Relaxed structures from a DFT study of gaseous SiHF2Br; name: bromodifluorosilane

They can include metastable forms and fragments. An ion may have rearranged or come apart. Learned potentials proposed many of the starting structures.

The neutral form of SiHF2Br (1 Br, 2 F, 1 H and 1 Si atoms, singlet), relaxed in ωB97X-D3(BJ):
5
pbc="F F F"
Si 0.12 -0.014 0.041
H 1.224 -0.775 -0.544
F 0.526 1.511 0.157
F -0.177 -0.546 1.502
Br -1.693 -0.177 -1.156

The cation of SiHF2Br (1 Br, 2 F, 1 H and 1 Si atoms, charge +1, doublet), relaxed in ωB97X-D3(BJ):
5
pbc="F F F"
Si 0.286 0 0.133
H 1.271 -0.794 -0.584
F 0.475 1.539 0.101
F -0.252 -0.581 1.469
Br -1.78 -0.164 -1.118

The anion of SiHF2Br (1 Br, 2 F, 1 H and 1 Si atoms, charge -1, doublet), relaxed in ωB97X-D3(BJ):
5
pbc="F F F"
Si 0.011 0.328 0.017
H 1.019 -0.334 -0.872
F 1.006 1.498 0.688
F -0.104 -0.627 1.339
Br -1.932 -0.865 -1.172
